Relaxed structures: Sr2SbBr

Films of Sr2SbBr with (11-20) faces were cut to different thicknesses. Each has the bulk's composition, and bare surfaces. Indices refer to the conventional cell of the ordered crystal (R-3m). On the cubic axes of the simpler crystal in which Br and Sb aren't told apart, (11-20) is of the type {110}. The in-plane lattice was held at the bulk's, and all atoms relaxed.

Sr2SbBr (R-3m), relaxed in BEEF-vdW (VASP):
{"group": "R-3m", "cell": {"a": 4.839, "c": 22.826}, "sites": [["Br", "3b", 0, 0, 0.5], ["Sb", "3a", 0, 0, 0], ["Sr", "6c", 0, 0, 0.2591]]}

The (11-20) surface of Sr2SbBr (R-3m), 4.7 Å film, relaxed in HSE06 (VASP):
8
Lattice="7.9663 0.0337 0 -2.9295 7.7873 0 0 0 15.3714" pbc="T T F"
Sb -1.465 3.894 6.304
Br 3.983 0.017 6.665
Sr 1.084 1.987 6.853
Sr 3.953 5.834 6.853
Sr 5.417 1.94 8.519
Sr -0.381 5.881 8.519
Br 2.518 3.911 8.707
Sb 0 0 9.068

The (11-20) surface of Sr2SbBr (R-3m), 4.7 Å film, relaxed in PBEsol (VASP):
8
Lattice="7.7765 -0.0002 0 -2.8923 7.6886 0 0 0 15.3714" pbc="T T F"
Sb -1.446 3.844 6.311
Br 3.888 0 6.638
Sr 1.087 1.942 6.836
Sr 3.797 5.746 6.836
Sr 5.243 1.902 8.535
Sr -0.359 5.786 8.535
Br 2.442 3.844 8.734
Sb 0 0 9.06

The (11-20) surface of Sr2SbBr (R-3m), 4.7 Å film, relaxed in r2SCAN (VASP):
8
Lattice="7.9206 0.016 0 -2.9299 7.7886 0 0 0 15.3714" pbc="T T F"
Sb -1.465 3.894 6.312
Br 3.96 0.008 6.648
Sr 1.096 1.979 6.835
Sr 3.894 5.826 6.835
Sr 5.359 1.932 8.536
Sr -0.369 5.873 8.536
Br 2.495 3.902 8.723
Sb 0 0 9.059

The (11-20) surface of Sr2SbBr (R-3m), 4.7 Å film, relaxed in BEEF-vdW (VASP):
8
Lattice="8.1052 0.0641 0 -2.9511 7.8447 0 0 0 15.3714" pbc="T T F"
Sb -1.476 3.922 6.286
Br 4.053 0.032 6.655
Sr 1.102 1.994 6.848
Sr 4.052 5.915 6.848
Sr 5.528 1.993 8.524
Sr -0.373 5.916 8.524
Br 2.577 3.954 8.716
Sb 0 0 9.086

The (11-20) surface of Sr2SbBr (R-3m), 7.1 Å film, relaxed in HSE06 (VASP):
12
Lattice="7.9663 0.0337 0 -2.9295 7.7873 0 0 0 17.7428" pbc="T T F"
Sb -1.465 3.894 6.309
Sr 1.072 2.011 6.66
Sr 3.965 5.81 6.66
Br 3.983 0.017 6.833
Sb 0 0 8.871
Sr 5.4 2.057 8.871
Br 2.518 3.911 8.871
Sr -0.363 5.764 8.871
Br 3.983 0.017 10.91
Sr 1.072 2.011 11.083
Sr 3.965 5.81 11.083
Sb -1.465 3.894 11.434

The (11-20) surface of Sr2SbBr (R-3m), 7.1 Å film, relaxed in PBEsol (VASP):
12
Lattice="7.7765 -0.0002 0 -2.8923 7.6886 0 0 0 17.7428" pbc="T T F"
Sb -1.446 3.844 6.321
Sr 1.096 1.966 6.664
Sr 3.788 5.722 6.664
Br 3.888 0 6.842
Sb 0 0 8.871
Sr 5.247 2.014 8.871
Br 2.442 3.844 8.871
Sr -0.363 5.674 8.871
Br 3.888 0 10.901
Sr 1.096 1.966 11.079
Sr 3.788 5.722 11.079
Sb -1.446 3.844 11.421

The (11-20) surface of Sr2SbBr (R-3m), 7.1 Å film, relaxed in r2SCAN (VASP):
12
Lattice="7.9206 0.016 0 -2.9299 7.7886 0 0 0 17.7428" pbc="T T F"
Sb -1.465 3.894 6.303
Sr 1.093 2 6.647
Sr 3.897 5.805 6.647
Br 3.96 0.008 6.832
Sb 0 0 8.871
Sr 5.361 2.048 8.871
Br 2.495 3.902 8.871
Sr -0.37 5.757 8.871
Br 3.96 0.008 10.911
Sr 1.093 2 11.096
Sr 3.897 5.805 11.096
Sb -1.465 3.894 11.44

The (11-20) surface of Sr2SbBr (R-3m), 7.1 Å film, relaxed in BEEF-vdW (VASP):
12
Lattice="8.1052 0.0641 0 -2.9511 7.8447 0 0 0 17.7428" pbc="T T F"
Sb -1.476 3.922 6.293
Sr 1.085 2.024 6.628
Sr 4.069 5.885 6.628
Br 4.053 0.032 6.8
Sb 0 0 8.871
Sr 5.505 2.101 8.871
Br 2.577 3.954 8.871
Sr -0.351 5.808 8.871
Br 4.053 0.032 10.942
Sr 1.085 2.024 11.114
Sr 4.069 5.885 11.114
Sb -1.476 3.922 11.45

The (11-20) surface of Sr2SbBr (R-3m), 9.5 Å film, relaxed in HSE06 (VASP):
16
Lattice="7.9663 0.0337 0 -2.9295 7.7873 0 0 0 20.1141" pbc="T T F"
Sb -1.465 3.894 6.207
Sr 1.087 2.02 6.718
Sr 3.949 5.801 6.718
Br 3.983 0.017 6.859
Sr 5.438 2.084 8.672
Sr -0.401 5.737 8.672
Br 2.518 3.911 8.776
Sb 0 0 8.892
Sb -1.465 3.894 11.223
Br 3.983 0.017 11.338
Sr 1.064 1.844 11.442
Sr 3.973 5.977 11.442
Br 2.518 3.911 13.255
Sr 5.414 1.907 13.397
Sr -0.377 5.914 13.397
Sb 0 0 13.907

The (11-20) surface of Sr2SbBr (R-3m), 9.5 Å film, relaxed in PBEsol (VASP):
16
Lattice="7.7765 -0.0002 0 -2.8923 7.6886 0 0 0 20.1141" pbc="T T F"
Sb -1.446 3.844 6.265
Sr 1.107 1.984 6.743
Sr 3.777 5.704 6.743
Br 3.888 0 6.84
Sr 5.266 2.018 8.71
Sr -0.382 5.67 8.71
Sb 0 0 8.898
Br 2.442 3.844 8.873
Br 3.888 0 11.241
Sb -1.446 3.844 11.216
Sr 1.064 1.826 11.404
Sr 3.82 5.863 11.404
Br 2.442 3.844 13.274
Sr 5.223 1.86 13.372
Sr -0.339 5.828 13.372
Sb 0 0 13.849

The (11-20) surface of Sr2SbBr (R-3m), 9.5 Å film, relaxed in r2SCAN (VASP):
16
Lattice="7.9206 0.016 0 -2.9299 7.7886 0 0 0 20.1141" pbc="T T F"
Sb -1.465 3.894 6.224
Sr 1.109 2.015 6.706
Sr 3.882 5.79 6.706
Br 3.96 0.008 6.844
Sr 5.387 2.063 8.693
Sr -0.397 5.741 8.693
Br 2.495 3.902 8.832
Sb 0 0 8.878
Sb -1.465 3.894 11.236
Br 3.96 0.008 11.283
Sr 1.068 1.847 11.422
Sr 3.922 5.958 11.422
Br 2.495 3.902 13.271
Sr 5.347 1.896 13.408
Sr -0.356 5.909 13.408
Sb 0 0 13.89

The (11-20) surface of Sr2SbBr (R-3m), 9.5 Å film, relaxed in BEEF-vdW (VASP):
16
Lattice="8.1052 0.0641 0 -2.9511 7.8447 0 0 0 20.1141" pbc="T T F"
Sb -1.476 3.922 6.179
Sr 1.102 2.035 6.69
Sr 4.052 5.874 6.69
Br 4.053 0.032 6.818
Sr 5.545 2.124 8.655
Sr -0.391 5.785 8.655
Br 2.577 3.954 8.794
Sb 0 0 8.884
Sb -1.476 3.922 11.23
Br 4.053 0.032 11.32
Sr 1.085 1.863 11.459
Sr 4.069 6.046 11.459
Br 2.577 3.954 13.296
Sr 5.527 1.951 13.424
Sr -0.373 5.957 13.424
Sb 0 0 13.935

The (11-20) surface of Sr2SbBr (R-3m), 11.9 Å film, relaxed in HSE06 (VASP):
20
Lattice="7.9663 0.0337 0 -2.9295 7.7873 0 0 0 22.4855" pbc="T T F"
Sb -1.465 3.894 6.235
Sr 1.085 2.032 6.668
Sr 3.951 5.789 6.668
Br 3.983 0.017 6.849
Sr 5.422 2.067 8.741
Sr -0.385 5.754 8.741
Sb 0 0 8.817
Br 2.518 3.911 8.843
Br 3.983 0.017 11.243
Sr 1.07 1.866 11.243
Sb -1.465 3.894 11.243
Sr 3.967 5.955 11.243
Br 2.518 3.911 13.642
Sb 0 0 13.668
Sr 5.422 2.067 13.745
Sr -0.385 5.754 13.745
Br 3.983 0.017 15.637
Sr 1.085 2.032 15.817
Sr 3.951 5.789 15.817
Sb -1.465 3.894 16.25

The (11-20) surface of Sr2SbBr (R-3m), 11.9 Å film, relaxed in PBEsol (VASP):
20
Lattice="7.7765 -0.0002 0 -2.8923 7.6886 0 0 0 22.4855" pbc="T T F"
Sb -1.446 3.844 6.293
Sr 1.105 1.989 6.702
Sr 3.779 5.699 6.702
Br 3.888 0 6.854
Sb 0 0 8.849
Sr 5.257 2.01 8.779
Sr -0.372 5.678 8.779
Br 2.442 3.844 8.903
Br 3.888 0 11.243
Sr 1.08 1.853 11.243
Sb -1.446 3.844 11.243
Sr 3.805 5.836 11.243
Sb 0 0 13.637
Br 2.442 3.844 13.583
Sr 5.257 2.01 13.707
Sr -0.372 5.678 13.707
Br 3.888 0 15.632
Sr 1.105 1.989 15.784
Sr 3.779 5.699 15.784
Sb -1.446 3.844 16.193

The (11-20) surface of Sr2SbBr (R-3m), 11.9 Å film, relaxed in r2SCAN (VASP):
20
Lattice="7.9206 0.016 0 -2.9299 7.7886 0 0 0 22.4855" pbc="T T F"
Sb -1.465 3.894 6.239
Sr 1.105 2.022 6.654
Sr 3.886 5.783 6.654
Br 3.96 0.008 6.835
Sr 5.375 2.051 8.747
Sr -0.384 5.754 8.747
Sb 0 0 8.815
Br 2.495 3.902 8.866
Br 3.96 0.008 11.243
Sr 1.08 1.871 11.243
Sb -1.465 3.894 11.243
Sr 3.91 5.933 11.243
Br 2.495 3.902 13.62
Sb 0 0 13.671
Sr 5.375 2.051 13.738
Sr -0.384 5.754 13.738
Br 3.96 0.008 15.65
Sr 1.105 2.022 15.831
Sr 3.886 5.783 15.831
Sb -1.465 3.894 16.246

The (11-20) surface of Sr2SbBr (R-3m), 11.9 Å film, relaxed in BEEF-vdW (VASP):
20
Lattice="8.1052 0.0641 0 -2.9511 7.8447 0 0 0 22.4855" pbc="T T F"
Sb -1.476 3.922 6.199
Sr 1.1 2.046 6.625
Sr 4.055 5.863 6.625
Br 4.053 0.032 6.809
Sr 5.531 2.112 8.721
Sr -0.377 5.797 8.721
Sb 0 0 8.799
Br 2.577 3.954 8.854
Br 4.053 0.032 11.243
Sr 1.086 1.891 11.243
Sb -1.476 3.922 11.243
Sr 4.069 6.018 11.243
Br 2.577 3.954 13.632
Sb 0 0 13.687
Sr 5.531 2.112 13.764
Sr -0.377 5.797 13.764
Br 4.053 0.032 15.676
Sr 1.1 2.046 15.861
Sr 4.055 5.863 15.861
Sb -1.476 3.922 16.286
